Relaxed surfaces of Ca6La6ScHf6Al6Ga6SbO48 (R-3)

Miller indices refer to the conventional cell with roughly a = 18.1 Å, c = 10.9 Å. A slab's termination, or an adsorbate's site, needn't be the most stable one. Unless it was free, the lattice is the bulk crystal's, which may come from another functional.

A (02-21) slab (12 Al, 12 Ca, 12 Ga, 12 Hf, 12 La, 96 O, 2 Sb and 2 Sc atoms), relaxed in r2SCAN with the first 61 atoms held:
160
Lattice="12.7432 0 0 -0.1353 12.7425 0 0 0 28.3759" pbc="T T F"
O 3.576 1.082 12.178
O 2.648 7.607 12.265
O 9.801 11.5 12.327
O 9.027 5.083 12.352
O 7.578 2.468 12.523
O 5.193 3.931 12.526
O 11.359 8.926 12.504
O 1.078 10.153 12.56
Al 11.071 0 12.939
Ca 11.027 6.337 12.885
La 1.392 12.647 12.941
Ga 4.675 12.654 12.93
Sb 3.118 3.151 12.953
Hf 9.49 3.151 12.953
Al 7.909 6.303 12.967
Ga 1.426 6.391 12.976
La 4.709 6.398 12.966
Hf 3.05 9.523 12.953
Hf 9.422 9.523 12.953
Ca 7.817 12.708 13.022
O 5.023 8.892 13.346
O 1.044 2.372 13.38
O 11.401 3.835 13.384
O 7.485 10.119 13.402
O 9.953 1.22 13.555
O 9.044 7.546 13.579
O 3.453 11.439 13.641
O 2.661 5.221 13.728
O 5.934 0.642 14.214
O 6.746 5.696 14.185
O 0.177 6.994 14.191
O 12.064 12.129 14.176
Ca 12.591 9.437 14.523
Al 6.254 9.492 14.5
La 6.348 3.146 14.578
Ga 12.604 3.111 14.61
O 8.839 3.523 14.923
O 2.433 9.053 14.878
O 10.086 9.933 14.876
O 3.876 2.702 15.031
O 1.86 0.322 15.449
O 4.284 6.791 15.51
O 8.127 12.382 15.468
O 10.657 5.806 15.572
O 5.628 10.717 15.636
O 6.849 8.262 15.657
O 11.987 1.883 15.839
O 0.579 4.383 15.756
Ca 9.541 1.547 16.139
Sc 6.236 6.303 16.139
Hf 12.608 6.303 16.139
Al 3.048 7.941 16.105
La 9.394 7.864 16.077
Ca 2.931 11.059 16.138
Ga 9.348 11.146 16.084
Hf 6.169 12.674 16.139
Hf 12.54 12.674 16.139
Ga 3.124 1.46 16.193
La 3.079 4.742 16.2
Al 9.425 4.664 16.173
O 0.485 10.723 16.438
O 6.461 0.959 7.9
O 12.455 7.261 7.922
Ga 6.237 9.527 7.969
Ca 6.081 3.016 8.227
La -0.099 9.376 8.194
O 9.932 2.74 8.419
O 3.927 3.568 8.52
Al 11.635 2.933 8.569
O 10.223 9.22 8.616
O 2.14 9.959 8.701
O 0.18 1.916 9.107
O 8.253 6.724 9.153
O 10.716 0.257 9.254
O 11.93 4.469 9.265
O 1.942 6.03 9.303
O 6.958 10.837 9.328
O 4.181 12.224 9.305
O 5.609 8.263 9.453
Hf 6.335 0.022 9.562
Hf -0.034 6.393 9.643
La 3.256 1.564 9.658
Al 9.612 1.552 9.738
Ga 3.193 4.776 9.674
Ga 9.56 7.921 9.723
Ca 3.015 8.038 9.842
Al 2.905 11.097 9.787
La 9.359 11.064 9.76
Ca 9.432 4.814 9.87
Hf 6.416 6.505 9.927
Sc 12.441 12.73 9.942
O 7.002 4.383 9.962
O 8.256 0.585 10.239
O 12.019 10.752 10.231
O 5.565 1.922 10.251
O 0.458 8.29 10.327
O 1.699 12.362 10.337
O 4.491 5.908 10.438
O 10.73 6.678 10.445
O 2.36 3.507 10.874
O 10.155 2.729 11.022
O 3.601 10.021 11.048
O 8.789 9.071 11.05
Ga 6.374 3.192 11.279
Ca 6.163 9.771 11.293
La -0.025 3.275 11.376
Al 12.592 9.539 11.401
O 0.286 5.628 11.736
O 5.934 12.065 11.74
O 12.232 0.648 11.769
O 6.794 6.955 11.784
O 11.862 8.215 16.536
O 5.712 4.336 16.631
O 6.921 1.851 16.684
O 1.812 6.793 16.73
O 4.35 0.206 16.793
O 8.274 5.866 16.833
O 10.561 12.297 16.894
O 3.613 9.087 17.319
O 2.394 2.66 17.391
O 10.093 3.569 17.377
O 8.675 9.947 17.387
Ga 12.606 9.473 17.723
Al 6.266 3.094 17.852
La 6.057 9.426 17.882
Ca 0.008 3.034 17.984
O 0.416 0.538 18.07
O 5.773 7.022 18.101
O 6.518 11.982 18.137
O 12.297 5.71 18.156
O 3.601 5.071 18.598
O 9.946 7.624 18.675
O 2.406 11.392 18.676
O 5.009 2.383 18.831
O 7.563 3.758 18.867
O 1.024 8.714 18.878
O 11.204 10.111 18.888
Ga 10.83 6.09 19.018
Ga 7.955 12.401 19.037
O 8.89 1.204 19.051
Sb 9.413 9.505 19.139
Ca 4.387 12.659 19.105
Hf 3.063 3.037 19.228
Hf 9.513 3.15 19.192
Ca 1.603 6.24 19.171
Hf 2.942 9.441 19.158
Al 4.584 6.36 19.319
Al 1.408 12.677 19.356
La 7.558 6.119 19.534
O 4.715 10.294 19.521
La 11.316 0.003 19.603
O 11.252 2.342 19.602
O 1.391 3.978 19.603
O 7.792 8.726 19.706
O 2.729 1.144 19.829
O 3.385 7.558 19.784
O 9.822 5.038 20.024
O 9.024 11.268 19.957
O 5.71 5.814 20.505
O 0.256 12.195 20.541

A (02-21) slab (12 Al, 12 Ca, 12 Ga, 12 Hf, 12 La, 96 O, 2 Sb and 2 Sc atoms), relaxed in r2SCAN with the first 72 atoms held:
160
Lattice="12.7432 0 0 -0.1353 12.7425 0 0 0 29.4391" pbc="T T F"
La 6.348 3.146 12.128
Ca 12.591 9.437 12.073
Al 6.254 9.492 12.05
Ga 12.604 3.111 12.16
O 2.433 9.053 12.428
O 10.086 9.933 12.426
O 8.839 3.523 12.473
O 3.876 2.702 12.581
O 1.86 0.322 12.999
O 8.127 12.382 13.018
O 10.657 5.806 13.122
O 4.284 6.791 13.06
O 6.849 8.262 13.206
O 5.628 10.717 13.185
O 0.579 4.383 13.306
O 11.987 1.883 13.389
La 9.394 7.864 13.627
Ga 9.348 11.146 13.634
Ga 3.124 1.46 13.743
Ca 9.541 1.547 13.689
La 3.079 4.742 13.749
Al 9.425 4.664 13.722
Sc 6.236 6.303 13.688
Hf 12.608 6.303 13.688
Al 3.048 7.941 13.654
Ca 2.931 11.059 13.687
Hf 6.169 12.674 13.688
Hf 12.54 12.674 13.688
O 0.485 10.723 13.987
O 11.894 8.223 14.071
O 6.844 1.888 14.191
O 5.624 4.344 14.17
O 8.189 5.814 14.316
O 1.816 6.8 14.255
O 4.346 0.224 14.359
O 10.612 12.284 14.378
O 8.597 9.904 14.796
O 10.039 3.553 14.948
O 3.634 9.083 14.904
O 2.387 2.673 14.95
La 6.125 9.459 15.248
Ga 12.612 9.495 15.217
Al 6.219 3.114 15.326
Ca 12.625 3.168 15.303
O 12.295 5.611 15.636
O 5.727 6.91 15.642
O 6.538 11.964 15.612
O 0.408 0.477 15.65
O 9.812 7.385 16.099
O 9.019 1.167 16.185
O 3.429 5.06 16.248
O 2.52 11.386 16.272
O 4.987 2.486 16.425
O 1.071 8.77 16.443
O 11.429 10.234 16.447
O 7.449 3.713 16.481
Ca 4.52 12.64 16.805
Hf 3.05 3.083 16.874
Hf 9.422 3.083 16.874
La 7.763 6.208 16.861
Ga 11.046 6.214 16.851
Ca 1.445 6.269 16.942
Al 4.564 6.303 16.859
Hf 2.983 9.454 16.874
Sb 9.354 9.454 16.874
Al 1.402 12.606 16.888
Ga 7.663 12.694 16.897
La 10.945 12.701 16.886
O 11.395 2.453 17.266
O 1.114 3.68 17.322
O 7.28 8.675 17.301
O 4.894 10.138 17.304
O 12.612 9.289 7.408
Al -0.045 8.67 8.967
Ca 6.309 9.633 9.13
O 0.195 6.869 9.181
O 12.238 0.435 9.367
O 5.874 11.806 9.389
O 6.81 7.237 9.47
O 2.898 7.516 9.924
O 3.533 1.268 9.985
O 9.069 5.114 10.011
O 1.072 9.732 10.043
O 9.694 11.498 10.016
O 11.281 8.805 10.092
O 7.694 2.36 10.343
La 1.199 12.727 10.285
O 4.814 3.948 10.382
La 4.879 6.372 10.401
Ga 1.432 6.459 10.427
Ga 4.663 12.643 10.421
Ca 7.892 0.052 10.548
Ca 11.086 6.229 10.513
Al 7.956 6.387 10.522
Al 10.903 12.702 10.505
Hf 9.466 3.193 10.632
Hf 2.952 9.429 10.619
Hf 9.545 9.604 10.597
Sb 3.105 3.073 10.695
O 5.001 8.992 10.875
O 7.534 9.975 10.936
O 3.331 11.4 10.909
O 11.42 3.872 11.01
O 10.035 1.251 11.149
O 2.482 5.02 11.111
O 1.313 2.387 11.168
O 9.103 7.575 11.208
O 5.837 0.604 11.826
O 6.774 5.693 11.751
O 0.303 6.975 11.845
O 12.046 12.043 11.789
O 2.665 1.109 17.542
O 3.417 7.483 17.494
O 9.849 5.01 17.611
O 8.976 11.742 17.838
O 5.677 5.561 18.049
O 0.226 11.981 18.049
O 6.518 0.63 18.064
O 12.251 6.841 18.142
Al 12.677 2.935 18.357
Ca 6.172 3.02 18.502
La 12.542 9.484 18.482
Ga 6.11 9.431 18.595
O 10.129 8.757 18.747
O 8.909 2.548 18.846
O 2.243 9.873 18.8
O 3.482 3.571 18.88
O 0.47 1.726 19.507
O 8.056 6.572 19.502
O 11.979 4.082 19.559
O 5.527 8.041 19.615
O 6.813 10.81 19.567
O 4.151 12.107 19.665
Hf 12.357 5.953 19.857
Hf 6.029 6.119 19.912
Hf 6.118 12.686 19.888
Ca 9.177 4.589 20.032
O 1.574 6.145 20.02
Sc 12.579 12.423 19.955
La 2.978 1.475 20.07
Ga 9.358 7.756 20.149
O 11.627 10.729 20.113
Ca 3.296 7.955 20.177
Al 2.862 10.931 20.213
Al 9.372 1.601 20.311
Ga 2.805 4.679 20.32
La 9.236 10.949 20.296
O 10.904 0.659 20.375
O 5.419 1.775 20.404
O 6.852 4.279 20.375
O 8.099 0.42 20.679
O 4.236 5.754 20.736
O 10.691 6.5 20.702
O 1.668 12.222 20.669
O 1.821 3.429 21.254
O 8.882 9.043 21.276
O 3.248 9.72 21.314
La 12.176 2.58 21.443
O 9.985 2.918 21.371
Ga 6.141 3.078 21.809

A (10-11) slab (12 Al, 12 Ca, 12 Ga, 12 Hf, 12 La, 96 O, 2 Sb and 2 Sc atoms), relaxed in r2SCAN with the first 83 atoms held:
160
Lattice="11.075 0 0 -3.7436 10.4231 0 0 0 33.5967" pbc="T T F"
O 1.329 3.839 12.34
O 0.538 6.834 12.412
O 6.324 2.843 12.457
O 6.558 7.714 12.685
Ca 2.879 0.073 12.87
Al 4.606 2.671 12.905
La 6.503 5.248 12.971
Ga -2.694 7.941 12.973
O 4.221 4.364 13.343
O 8.795 6.157 13.322
O 6.865 0.043 13.504
O 9.845 0.157 13.537
Al 0.937 3.398 14.031
Ca 8.392 2.033 14.103
O -0.768 3.846 14.121
O 2.68 6.819 14.124
Al 0.957 7.304 14.081
La 4.617 8.568 14.105
O 4.323 1.482 14.214
O -2.323 9.207 14.261
O 1.237 1.68 14.407
O 0.669 9.012 14.421
O 7.554 4.125 14.995
O 5.512 6.465 15.056
Hf 0.078 0.111 15.159
Hf 5.615 0.111 15.159
Hf -1.794 5.322 15.159
Sc 3.744 5.322 15.159
O 1.975 4.179 15.262
O -0.066 6.519 15.323
O 6.818 1.632 15.898
O 6.25 8.964 15.911
O 9.81 1.437 16.058
O 3.164 9.162 16.105
La 2.87 2.077 16.213
Al 6.53 3.341 16.238
O 4.807 3.825 16.195
O 8.256 6.798 16.198
Ca -0.904 8.612 16.216
Al 6.55 7.246 16.288
O 1.385 0.064 16.782
O 4.366 0.179 16.815
O -1.308 4.488 16.996
O 3.266 6.281 16.975
Ga -0.894 2.704 17.345
La 0.984 5.396 17.348
Ca 8.352 0.148 17.448
Al 2.881 7.973 17.414
O 0.929 2.931 17.634
O 6.949 3.811 17.907
O 1.163 7.802 17.862
O 6.158 6.806 17.978
Ga 4.801 0.774 18.527
O 3.842 2.367 18.479
La 4.746 4.754 18.488
Ca 8.411 6.08 18.504
O -1.625 8.339 18.481
Ga -2.691 9.843 18.491
O 3.88 8.638 18.709
O 9.22 2.005 18.772
O 6.565 9.652 18.853
O 6.577 1.018 18.958
O 2.444 4.96 19.396
O -0.408 5.968 19.424
Sb 1.95 2.772 19.64
Hf 7.487 2.772 19.64
Hf 0.078 7.983 19.64
Hf 5.615 7.983 19.64
O 1.455 0.583 19.885
O 0.563 9.999 19.856
O 8.398 4.525 20.322
O 4.666 6.314 20.427
O 5.755 3.539 20.509
O 7.351 7.329 20.571
La 10.229 0.79 20.792
O 0.057 3.177 20.801
Ga -0.901 4.77 20.754
Ga 2.847 6.123 20.789
O 1.78 7.627 20.8
Ca 2.82 9.887 20.777
O 5.073 9.161 21.302
O 8.025 1.733 21.374
O -1.008 8.165 21.419
O 3.44 5.942 8
O 2.539 9.338 8.029
La 8.224 0.105 8.537
O 10.45 0.903 8.628
Ga 3.029 7.669 8.587
Ca 1.047 5.255 8.743
O 8.342 2.543 8.89
Ga 8.357 5.896 9.144
O 4.769 8.195 9.051
O -0.548 8.966 9.074
O 2.517 1.303 9.189
Ga 4.394 4.945 9.248
Ca 4.571 0.297 9.271
O 5.539 3.543 9.379
La -2.649 9.832 9.431
Al 9.986 2.357 9.491
O 0.246 3.424 9.702
O 1.806 7.101 9.894
O 7.384 7.534 9.94
O 2.804 4.328 10.019
O -0.812 6.117 9.971
O 6.823 0.774 10.397
Hf 7.08 2.925 10.433
Hf 1.998 2.538 10.612
Hf -0.033 7.869 10.635
Sb 5.674 7.885 10.736
O 5.995 9.81 10.685
O 5.006 6.014 10.847
O 7.874 4.64 11.061
O 9.401 2.224 11.292
O 1.018 9.579 11.379
O 0.971 0.906 11.46
O -1.682 8.656 11.632
O 3.604 1.98 11.696
Ga 2.762 9.935 11.723
Ga 10.28 0.704 11.841
Ca -0.93 4.682 11.751
O 3.927 8.371 11.78
La 2.667 5.842 11.858
La 2.935 0.163 21.83
Al -2.723 7.99 21.849
Ca 6.678 5.423 21.889
Ga 4.966 2.882 22.034
O 5.37 1.003 22.198
O -3.034 9.707 22.329
O 2.4 5.375 22.393
O 3.234 2.458 22.508
O -0.599 5.376 22.488
Al 8.464 2.191 23.036
Al 4.715 8.663 23.009
O 10.156 1.648 23.118
O 3.022 9.152 23.096
O 7.991 6.929 23.202
Ca 0.968 7.273 23.157
O 8.113 3.885 23.275
O 5.285 4.179 23.301
La 0.767 3.528 23.363
O 5.052 6.954 23.444
Hf 5.819 0.279 23.959
Hf 3.573 5.54 23.967
O 0.198 9.545 23.983
Sc 0.12 0.141 24.078
O 1.772 1.311 24.224
O 7.417 1.429 24.24
O 5.796 9.399 24.193
Hf -1.83 5.368 24.253
Al 3.255 2.26 24.386
O 2.47 6.814 24.765
O -0.776 7.07 24.812
Al -1.072 8.725 24.848
O 2.845 3.874 24.854
O 4.774 1.692 25.007
Ca 6.566 3.431 24.989
O -0.606 4.073 24.968
La 6.751 7.455 25.158
O -2.649 9.183 25.322
O 7.583 5.408 25.524

A (11-20) slab (12 Al, 12 Ca, 12 Ga, 12 Hf, 12 La, 96 O, 2 Sb and 2 Sc atoms), relaxed in r2SCAN with the first 94 atoms held:
160
Lattice="10.9181 0 0 3.6394 10.4599 0 0 0 34.4526" pbc="T T F"
O 8.478 3.686 12.146
O 11.352 6.793 12.212
O 11.352 3.708 12.283
O 8.478 6.685 12.299
O 6.451 1.484 12.478
Al 8.174 1.968 12.546
La 4.61 3.237 12.504
La 4.61 7.22 12.51
O 13.634 8.947 12.453
Ga 11.82 8.56 12.551
O 6.079 5.142 13.088
O 3.205 5.271 13.138
O 0.559 0.77 13.218
O 8.599 9.548 13.153
Ga 0.902 2.531 13.644
Al 8.174 7.89 13.587
Ca 2.782 0.01 13.67
La 9.948 5.227 13.656
O 2.716 2.422 14.028
O 6.451 8.074 14.041
O 8.599 1.515 14.198
O 11.477 9.072 14.289
Ca 6.421 0.607 14.738
Ca 13.7 9.843 14.721
O 5.371 3.162 14.849
Al 6.384 4.629 14.776
Ga 2.737 5.861 14.838
O 3.721 7.444 14.825
O 9.187 7.22 14.894
O 10.836 3.333 15.008
O 11.842 6.139 15.124
O 8.106 4.328 15.162
O 4.198 0.618 15.622
O 4.959 9.857 15.778
Hf 3.639 2.615 15.886
Hf 9.098 2.615 15.886
Hf 5.459 7.845 15.886
Hf 10.918 7.845 15.886
O 5.959 5.833 15.995
O 3.081 4.612 16.15
O 10.091 0.902 16.611
O 9.994 9.551 16.648
O 7.361 1.896 16.764
O 1.908 2.068 16.924
O 7.197 8.246 16.947
O 12.65 8.47 16.879
Ga 8.181 9.829 16.934
Al 0.895 0.601 16.996
Ca 11.776 4.623 17.034
Ca 8.136 5.847 17.051
O 10.36 6.618 17.484
O 9.598 3.715 17.574
O 4.563 2.808 17.745
O 4.467 7.616 17.732
La 8.249 0.003 18.116
Ga 6.376 2.699 18.128
Ca 4.497 5.22 18.103
Al 2.744 7.8 18.185
O 6.72 4.46 18.554
O 2.32 6.142 18.619
O 7.713 10.418 18.635
O 1.2 0.088 18.684
Al 10.023 3.262 19.227
Ga 10.016 7.13 19.221
La 2.669 1.993 19.269
O 11.746 3.746 19.294
O 8.203 6.743 19.319
La 6.308 8.47 19.263
O 6.845 1.522 19.489
O 13.358 9.005 19.473
O 9.718 1.544 19.626
O 10.484 8.897 19.561
O 3.558 4.11 20.232
Sc 0 0 20.416
Sb 5.459 0 20.416
Hf 1.82 5.23 20.416
Hf 7.279 5.23 20.416
O 5.547 6.402 20.37
O 9.01 4.058 20.461
O 11 6.349 20.599
O 4.839 8.916 21.205
O 4.073 1.563 21.27
O 7.713 8.938 21.342
O 1.2 1.455 21.358
O 6.355 3.717 21.512
O 2.812 6.714 21.537
La 8.249 1.99 21.568
Ga 4.542 3.33 21.61
Al 4.535 7.198 21.604
La 11.889 8.467 21.562
O 13.358 10.372 22.147
O 6.845 0.041 22.196
O 12.238 4.318 22.212
O 7.837 6 22.277
O 5.505 3.42 7.891
O 11.575 8.231 8.67
O 8.148 2.319 8.83
La 4.701 5.036 8.974
Al 6.447 2.611 9.112
Ca 8.078 0.112 9.339
Ga 13.21 8.041 9.288
O 13.875 9.685 9.574
O 5.949 1.005 9.666
O 11.295 5.187 9.784
O 8.57 5.316 9.802
La 9.806 3.325 10
O 3.238 6.725 9.966
La 9.917 7.138 10.043
O 0.892 1.502 10.17
O 8.13 8.966 10.171
O 3.195 3.578 10.252
Ga 2.573 1.923 10.425
O 6.034 3.803 10.474
O 6.07 6.772 10.498
Al 6.586 8.406 10.534
O 10.818 9.347 11.215
Hf 5.474 0.002 11.324
Hf 10.878 0.041 11.322
O 9.185 1.156 11.337
Sb 12.585 5.21 11.278
Sc 7.331 5.198 11.354
O 5.402 9.298 11.409
O 3.661 1.082 11.598
Al 11.829 2.663 22.582
Ca 10.076 5.27 22.635
Ga 8.1 7.766 22.714
La 6.267 10.336 22.759
O 10.11 2.887 23.084
O 9.953 7.621 23.107
O 5.025 6.739 23.215
O 4.261 3.813 23.386
Ca 6.328 4.821 23.695
Ga 6.361 0.628 23.924
O 12.517 8.505 23.932
Al 13.673 9.864 23.861
O 1.775 1.96 23.958
Ca 2.893 5.919 23.968
O 4.568 0.969 24.107
O 7.415 2.178 24.058
O 7.241 8.552 24.103
O 4.462 9.554 24.136
O 11.422 5.902 24.77
Hf 3.416 2.531 24.892
Hf 9.258 2.61 24.853
O 8.667 4.63 24.851
Hf 10.791 7.918 24.871
O 9.756 0.693 25.042
Hf 5.261 7.78 25.167
O 10.202 9.797 25.215
O 2.618 4.229 25.647
O 6.516 6.141 25.607
O 3.559 7.142 25.639
Al 8.201 6.07 25.687
Ga 11.785 4.441 25.753
Ca 7.899 9.77 26.031
Ca 1.054 0.521 26.126
O 9.281 7.306 26.126
O 10.715 3.101 26.209
O 3.158 1.347 26.388
O 5.826 9.123 26.507

A (01-12) slab (12 Al, 12 Ca, 12 Ga, 12 Hf, 12 La, 96 O, 2 Sb and 2 Sc atoms), relaxed in r2SCAN with the first 67 atoms held:
160
Lattice="11.075 0 0 0 18.1171 0 0 0 26.6503" pbc="T T F"
O 2.506 3.537 11.378
O 10.495 3.805 11.448
O 4.973 5.292 11.382
O 7.953 5.407 11.354
O 2.58 14.625 11.404
O 0.478 16.386 11.422
O 8.253 12.527 11.458
O 7.43 8.132 11.718
Ca 6.427 3.382 11.817
O 1.769 0.942 11.872
Ca 0.865 5.694 11.919
Ga 6.435 12.54 11.867
Al 0.862 14.698 11.879
O 7.265 1.121 12.077
O 1.733 7.962 12.151
O 0.911 10.92 12.252
O 6.563 16.321 12.354
Sc 0 0 12.526
Hf 5.537 0 12.526
Ga 8.388 6.772 12.547
Hf 0 9.059 12.526
Sb 5.537 9.059 12.526
Ga 2.686 11.346 12.506
Al 8.268 15.887 12.498
Al 2.807 2.23 12.555
O 4.512 1.796 12.699
O 10.164 7.197 12.801
O 9.342 10.155 12.902
O 3.81 16.996 12.976
Ca 10.21 12.423 13.134
Al 10.213 3.419 13.174
Ga 4.64 5.577 13.186
Ca 4.648 14.736 13.236
O 9.306 17.175 13.181
O 3.645 9.985 13.335
O 10.597 1.731 13.63
O 8.495 3.492 13.649
O 2.822 5.59 13.595
O 0.58 14.312 13.604
O 3.121 12.71 13.699
O 6.102 12.826 13.671
O 8.569 14.58 13.674
O 5.043 7.278 13.822
O 5.707 4.265 13.921
O 0.136 4.638 13.971
O 2.414 2.684 14.243
O 1.064 17.328 14.167
O 7.895 6.388 14.295
O 6.558 9.913 14.349
La 8.316 1.147 14.392
Al 2.786 16.928 14.444
O 6.024 0.183 14.536
La 2.741 7.906 14.508
O 0.538 9.013 14.547
Ga 8.381 10.253 14.487
O 8.752 11.99 14.98
O 3.075 15.276 14.994
La 10.201 15.818 15.048
Ca 4.667 2.313 15.058
Hf 1.872 4.529 15.104
Hf 7.409 4.529 15.104
Hf 1.872 13.588 15.104
Hf 7.409 13.588 15.104
Ca 10.151 6.746 15.151
La 4.617 11.358 15.161
O 0.669 11.9 15.215
O 6.067 15.185 15.229
O 0.028 7.559 7.894
Ca 0.818 5.623 8.219
Al 6.472 12.573 8.465
O 4.764 12.665 8.488
O 10.212 14.619 8.468
Ga 0.935 14.688 8.468
O 10.527 3.692 8.639
O 2.347 3.879 8.639
O 6.793 10.908 8.629
O 1.213 16.442 8.65
O 1.968 13.297 8.769
O 7.47 13.88 8.836
O 2.837 0.97 9.105
O 8.342 7.904 9.149
Al 10.147 7.72 9.282
O 9.798 11.69 9.325
La 4.449 10.419 9.352
O 4.224 15.562 9.369
O 2.37 9.475 9.516
La 9.952 16.838 9.466
O 7.9 17.877 9.528
Ga 4.474 1.425 9.606
La 0.967 2.274 9.713
O 5.051 3.095 9.77
Ca 0.898 11.277 9.856
Hf 9.244 13.492 9.909
Hf 3.695 13.753 9.911
Ca 6.437 15.926 9.934
Hf 9.343 4.368 10.042
Hf 3.528 4.485 10.046
O 2.467 6.236 10.022
La 6.581 6.85 9.962
O 10.413 6.12 10.062
O 8.035 2.825 10.156
La 8.378 10.182 10.298
O 4.664 8.19 10.426
La 2.737 16.996 10.432
Ga 2.686 7.996 10.486
O 10.516 9.011 10.536
O 5.079 18.1 10.516
Al 8.28 1.125 10.558
O 10.074 0.792 10.783
O 3.242 11.814 10.816
O 8.705 15.404 10.863
O 10.947 13.502 11.106
O 5.404 13.831 11.136
O 6.001 10.773 11.373
O 3.216 0.035 15.652
La 6.386 7.753 15.735
Al 0.975 10.265 15.745
La 0.961 1.166 15.778
O 8.734 8.913 15.774
Ga 6.423 16.953 15.81
O 6.917 2.648 15.9
O 1.24 6.31 16.022
O 3.621 4.308 16.126
O 9.14 4.736 16.244
O 2.621 9.744 16.197
O 8.826 14.343 16.34
O 8.204 17.634 16.268
O 3.347 12.939 16.363
O 0.944 3.36 16.469
O 6.238 5.554 16.477
O 4.168 7.227 16.591
O 6.427 12.344 16.639
O 0.678 14.437 16.651
Ca 10.146 12.632 16.766
Ca 4.407 14.837 16.895
O 0.005 17.208 16.905
O 9.837 1.859 16.966
Al 4.545 5.47 17.101
Ga 10.415 3.899 17.209
O 10.978 10.393 17.173
O 5.378 9.748 17.304
O 5.38 16.978 17.295
Ga 1.204 16 17.419
O 4.728 1.785 17.535
Hf 9.545 9.19 17.53
Al 6.647 10.889 17.53
Hf 3.67 0.028 17.557
Ga 6.472 2.077 17.551
O 10.274 7.412 17.611
Sc 3.4 8.651 17.711
Al 0.771 6.552 17.784
O 2.122 1.15 17.939
Sb 9.117 0.305 17.969
O 2.827 16.253 18.052
Ca 2.625 3.493 18.254
O 8.096 10.382 18.276
O 0.342 4.936 18.4
O 1.915 7.722 18.417
O 7.605 1.38 18.679
O 4.122 5.003 18.667
